Relaxed surfaces of Te3Sr4Cl2 (P-3m1)

Miller indices refer to the conventional cell with roughly a = 4.6 Å, c = 17.0 Å. A slab's termination, or an adsorbate's site, needn't be the most stable one. Unless it was free, the lattice is the bulk crystal's, which may come from another functional.

A (0001) slab (2 Cl, 4 Sr and 3 Te atoms), relaxed in r2SCAN+rVV10:
9
Lattice="4.6075 0 0 -2.3038 3.9902 0 0 0 29.6089" pbc="T T F"
Cl 2.304 1.33 7.636
Sr 0 0 8.896
Te 0 2.66 10.881
Sr 2.304 1.33 12.841
Te 0 0 14.804
Sr 0 2.66 16.768
Te 2.304 1.33 18.728
Sr 0 0 20.713
Cl 0 2.66 21.973

A (0001) slab (4 Cl, 8 Sr and 6 Te atoms), relaxed in r2SCAN+rVV10 with the first 10 atoms held:
18
Lattice="4.6075 0 0 -2.3038 3.9902 0 0 0 46.6665" pbc="T T F"
Te 0 0 14.804
Sr 0 2.66 16.748
Te 2.304 1.33 18.689
Sr 0 0 20.656
Cl 0 2.66 21.909
Cl 2.304 1.33 24.758
Sr 0 0 26.01
Te 0 2.66 27.977
Sr 2.304 1.33 29.918
Te 0 0 31.862
Cl 2.304 1.33 7.636
Sr 0 0 8.896
Te 0 2.66 10.881
Sr 2.304 1.33 12.841
Sr 0 2.66 33.826
Te 2.304 1.33 35.786
Sr 0 0 37.771
Cl 0 2.66 39.03
